Relaxed structures from a DFT study of interstitial Cl in amorphous Ga2O3

They can include metastable forms and reference structures, such as a clean host or a free molecule. Learned potentials proposed many of the starting structures, and made any amorphous part.

A periodic cell (ClGa72O108, charge -1), relaxed in r2SCAN:
181
Lattice="12.9124 0 0 0 12.9124 0 0 0 12.9124" pbc="T T T"
Ga 10.281 6.565 0.046
O 4.213 6.938 0.093
O 4.828 3.132 0.188
Ga 0.266 3.334 0.785
O 0.385 8.879 0.794
Ga 7.897 2.104 0.941
O 0.908 1.638 0.993
O 11.317 3.449 1.01
O 7.383 10.325 0.994
Ga 8.218 11.994 1.033
O 6.982 0.519 1.099
O 9.244 5.217 1.124
Ga 0.856 10.564 1.293
Ga 7.436 5.2 1.378
O 11.499 6.282 1.427
Ga 3.822 9.531 1.449
Ga 0.46 6.387 1.459
O 2.709 10.943 1.52
Ga 11.034 0.186 1.624
O 4.474 5.082 1.718
O 9.966 11.574 1.71
O 0.114 12.239 1.662
O 9.404 1.391 1.795
Ga 3.731 12.508 1.78
O 6.973 3.461 1.85
O 1.046 4.613 1.864
Ga 4.706 6.983 2.038
Ga 5.064 3.303 2.068
O 5.394 8.866 2.111
O 2.962 8.03 2.169
O 4.784 1.405 2.315
Ga 10.667 4.684 2.316
O 6.744 6.579 2.353
O 5.19 11.639 2.56
Ga 0.747 0.878 2.782
Ga 6.63 10.143 2.828
Ga 6.337 0.28 2.895
O 2.581 0.296 3.043
O 11.73 1.051 3.078
O 7.753 11.794 3.095
O 0.459 7.117 3.167
O 0.948 10.06 3.24
Ga 9.442 10.943 3.411
O 9.559 3.653 3.5
Ga 1.725 8.402 3.456
Ga 9.132 1.883 3.57
Ga 0.799 4.303 3.71
O 11.95 4.89 3.747
O 8.532 9.375 3.65
O 1.228 2.517 3.842
O 4.209 3.389 3.802
O 7.329 1.598 3.865
O 4.613 6.583 3.937
Ga 3.759 1.528 3.982
O 9.754 6.338 3.992
Ga 11.746 6.779 4.114
Ga 6.442 6.513 4.167
O 11.083 8.536 4.333
Ga 3.737 5.046 4.509
Ga 1.466 11.303 4.509
O 10.893 11.314 4.503
O 5.336 0.364 4.635
O 0.568 12.886 4.607
O 7.164 4.929 4.746
O 5.989 10.2 4.687
Ga 9.016 4.814 4.8
O 1.939 5.32 4.761
Ga 9.199 7.995 4.753
Ga 11.578 0.254 4.872
O 9.785 0.849 4.915
O 3.192 10.778 4.96
Ga 4.84 11.585 5.081
O 7.282 7.678 5.289
O 2.234 8.122 5.257
Ga 11.7 9.885 5.401
O 3.011 1.15 5.616
Ga 6.673 1.415 5.628
Ga 1.208 1.728 5.606
O 12.245 1.887 5.768
O 0.514 10.396 5.843
O 12.451 6.59 5.907
O 4.733 5.113 6.1
Ga 6.452 9.093 6.096
O 7.824 2.879 6.178
Ga 6.304 4.09 6.24
Ga 1.345 6.81 6.233
Ga 3.118 9.413 6.275
O 9.93 4.55 6.396
O 5.348 2.448 6.47
O 9.721 7.407 6.486
O 7.608 0.134 6.654
Ga 9.397 0.509 6.682
O 4.736 8.669 6.827
O 1.893 2.967 6.872
O 10.964 12.51 6.945
Ga 11.19 5.768 7.005
O 5.047 11.792 6.958
Ga 3.622 2.091 7.203
O 11.608 9.447 7.219
O 7.576 10.088 7.185
Ga 11.657 2.644 7.278
O 2.206 5.746 7.482
Cl 1.069 0.091 7.575
O 9.866 2.046 7.65
Ga 8.728 3.673 7.595
O 12.334 4.332 7.569
O 7.272 4.954 7.633
Ga 6.757 11.703 7.612
Ga 3.991 5.359 7.743
Ga 0.565 9.987 7.687
O 2.525 10.397 7.725
O 1.194 8.184 7.774
Ga 10.428 8.251 7.918
Ga 1.237 4.228 8.061
O 3.885 3.665 8.441
O 3.613 0.706 8.481
Ga 3.814 11.566 8.478
Ga 11.919 12.669 8.531
O 5.012 6.469 8.733
O 10.823 6.504 8.688
Ga 4.929 8.559 8.745
Ga 6.854 6.311 8.773
O 6.804 8.207 8.777
O 12.07 1.776 8.871
O 12.788 11.055 9.109
Ga 7.884 9.723 9.194
O 5.05 10.344 9.2
O 7.577 11.668 9.247
O 9.388 3.855 9.314
O 9.622 8.986 9.332
Ga 1.707 7.737 9.486
Ga 10.086 1.825 9.653
O 1.381 3.491 9.699
O 10.584 12.855 9.84
O 8.282 1.419 9.912
Ga 9.814 5.538 9.917
O 1.051 6.133 9.891
O 3.482 8.14 9.995
Ga 2.568 0.776 10.059
Ga 4.298 3.555 10.213
O 8.079 6.246 10.158
O 6.091 3.905 10.296
O 3.107 11.907 10.28
Ga 0.01 2.525 10.506
O 0.778 8.893 10.665
Ga 7.314 2.707 10.814
Ga 7.365 12.698 10.811
O 3.62 2.001 10.937
Ga 0.023 10.568 10.867
O 0.909 0.925 10.966
O 11.098 2.534 11.072
O 8.278 9.891 11.089
Ga 1.571 5.043 11.223
O 3.47 4.861 11.298
Ga 9.921 8.995 11.252
O 6.298 1.229 11.414
O 11.119 10.492 11.457
Ga 10.42 12.201 11.543
O 10.404 5.231 11.615
O 6.149 8.278 11.562
Ga 4.211 11.409 11.643
O 6.053 11.463 11.616
Ga 4.272 8.117 11.657
Ga 7.38 6.898 11.765
O 11.257 7.78 11.797
O 0.475 3.75 11.964
Ga 0.139 7.991 12.142
O 8.705 12.436 12.137
Ga 6.848 9.898 12.22
Ga 4.736 1.495 12.336
O 8.493 2.944 12.32
O 0.873 11.364 12.263
Ga 10.282 3.543 12.369
O 8.862 7.688 12.493
O 4.014 9.755 12.473
O 6.577 5.505 12.646
O 1.04 6.441 12.619
Ga 0.43 0.203 12.72
O 11.439 0.32 12.714
Ga 4.65 5.081 12.76
O 3.898 12.86 12.867

A periodic cell (ClGa72O108, charge -1), relaxed in HSE06:
181
Lattice="12.9124 0 0 0 12.9124 0 0 0 12.9124" pbc="T T T"
Ga 10.276 6.567 0.042
O 4.215 6.941 0.093
O 4.822 3.13 0.186
Ga 0.255 3.336 0.777
O 0.384 8.908 0.788
O 0.883 1.642 0.987
Ga 7.915 2.111 0.953
O 11.309 3.468 0.995
O 7.388 10.323 0.995
Ga 8.221 11.986 1.035
O 7.015 0.522 1.109
O 9.234 5.233 1.129
Ga 0.868 10.578 1.294
Ga 7.428 5.206 1.371
O 11.487 6.282 1.422
Ga 3.818 9.527 1.449
Ga 0.442 6.364 1.466
O 2.721 10.949 1.518
Ga 11.03 0.194 1.624
O 4.48 5.081 1.709
O 9.962 11.588 1.723
O 0.122 12.243 1.655
O 9.419 1.413 1.811
O 6.975 3.465 1.841
Ga 3.742 12.513 1.775
O 1.029 4.602 1.868
Ga 4.707 6.981 2.038
Ga 5.068 3.303 2.059
O 5.391 8.873 2.114
O 2.971 8.034 2.179
O 4.814 1.409 2.316
Ga 10.658 4.693 2.31
O 6.732 6.57 2.357
O 5.202 11.65 2.544
Ga 0.753 0.878 2.774
Ga 6.612 10.162 2.824
Ga 6.349 0.283 2.895
O 2.594 0.341 3.008
O 11.739 1.036 3.076
O 7.752 11.787 3.097
O 0.449 7.121 3.159
O 0.972 10.059 3.239
Ga 9.44 10.945 3.417
O 9.559 3.666 3.506
Ga 1.721 8.394 3.453
Ga 9.136 1.896 3.582
Ga 0.79 4.299 3.713
O 11.946 4.902 3.738
O 8.54 9.383 3.667
O 1.204 2.515 3.846
O 4.198 3.388 3.783
O 7.34 1.59 3.876
O 4.611 6.566 3.932
Ga 3.772 1.532 3.971
O 9.757 6.351 3.995
Ga 11.746 6.784 4.122
Ga 6.436 6.506 4.169
O 11.091 8.537 4.349
Ga 3.729 5.037 4.502
Ga 1.456 11.284 4.525
O 10.885 11.316 4.517
O 5.341 0.361 4.632
O 0.58 12.875 4.59
O 5.979 10.215 4.686
Ga 9.017 4.834 4.797
O 7.168 4.936 4.761
O 1.936 5.312 4.751
Ga 9.198 8.002 4.754
Ga 11.585 0.251 4.86
O 9.798 0.861 4.919
O 3.19 10.792 4.974
Ga 4.838 11.596 5.103
O 7.268 7.686 5.274
O 2.222 8.125 5.263
Ga 11.684 9.888 5.42
O 3.019 1.154 5.6
Ga 6.675 1.408 5.635
Ga 1.214 1.71 5.594
O 12.254 1.859 5.775
O 0.502 10.385 5.848
O 12.449 6.583 5.918
O 4.722 5.091 6.093
Ga 6.447 9.1 6.081
O 7.816 2.873 6.194
Ga 6.302 4.084 6.245
Ga 1.335 6.828 6.258
Ga 3.12 9.415 6.271
O 9.915 4.567 6.395
O 5.347 2.44 6.47
O 9.706 7.431 6.482
O 7.617 0.133 6.659
Ga 9.402 0.516 6.679
O 4.736 8.681 6.822
O 1.892 2.939 6.874
Ga 11.198 5.745 7.011
O 5.055 11.807 6.969
O 10.95 12.503 6.959
Ga 3.621 2.076 7.199
O 11.611 9.44 7.232
O 7.559 10.081 7.189
Ga 11.669 2.614 7.282
O 2.193 5.731 7.474
Cl 1.057 0.072 7.553
Ga 8.729 3.678 7.59
O 12.335 4.307 7.551
O 7.263 4.949 7.636
Ga 6.764 11.701 7.613
O 9.875 2.048 7.652
Ga 3.98 5.349 7.732
Ga 0.568 9.99 7.691
O 2.526 10.398 7.719
O 1.205 8.19 7.79
Ga 10.426 8.244 7.915
Ga 1.238 4.206 8.04
O 3.878 3.662 8.439
O 3.585 0.694 8.475
Ga 3.811 11.564 8.479
Ga 11.917 12.661 8.531
O 5.005 6.469 8.701
O 10.809 6.492 8.676
Ga 4.929 8.565 8.737
Ga 6.842 6.313 8.762
O 6.795 8.205 8.791
O 12.08 1.761 8.873
O 12.799 11.058 9.112
Ga 7.882 9.716 9.193
O 5.044 10.344 9.187
O 9.385 3.854 9.305
O 9.616 8.97 9.329
O 7.571 11.658 9.251
Ga 1.719 7.758 9.506
Ga 10.088 1.82 9.652
O 1.358 3.523 9.696
O 10.594 12.859 9.848
O 8.29 1.412 9.925
Ga 9.796 5.534 9.909
O 1.065 6.165 9.917
O 3.501 8.136 10
Ga 2.575 0.765 10.069
O 8.064 6.24 10.148
Ga 4.297 3.556 10.21
O 6.089 3.878 10.303
O 3.127 11.908 10.287
Ga 0.016 2.529 10.503
O 0.783 8.9 10.684
Ga 7.315 2.691 10.824
Ga 7.369 12.685 10.816
O 3.635 1.994 10.923
Ga 0.025 10.569 10.87
O 0.921 0.94 10.969
O 11.102 2.545 11.058
O 8.284 9.88 11.083
Ga 1.569 5.047 11.22
Ga 9.928 8.992 11.244
O 3.468 4.85 11.303
O 6.306 1.214 11.421
O 11.12 10.492 11.443
Ga 10.42 12.196 11.543
O 10.383 5.236 11.607
O 6.155 8.281 11.579
O 6.059 11.448 11.614
Ga 4.285 8.124 11.664
Ga 4.222 11.409 11.654
Ga 7.38 6.897 11.756
O 11.259 7.787 11.807
O 0.48 3.754 11.962
O 8.708 12.414 12.136
Ga 0.14 7.996 12.157
Ga 6.866 9.895 12.221
Ga 4.742 1.5 12.329
O 8.499 2.94 12.323
O 0.868 11.382 12.254
Ga 10.282 3.548 12.354
O 8.863 7.683 12.476
O 4.01 9.756 12.477
O 6.573 5.514 12.642
O 1.028 6.445 12.638
Ga 0.421 0.209 12.718
O 11.433 0.314 12.716
Ga 4.648 5.083 12.759
O 3.919 12.864 12.866
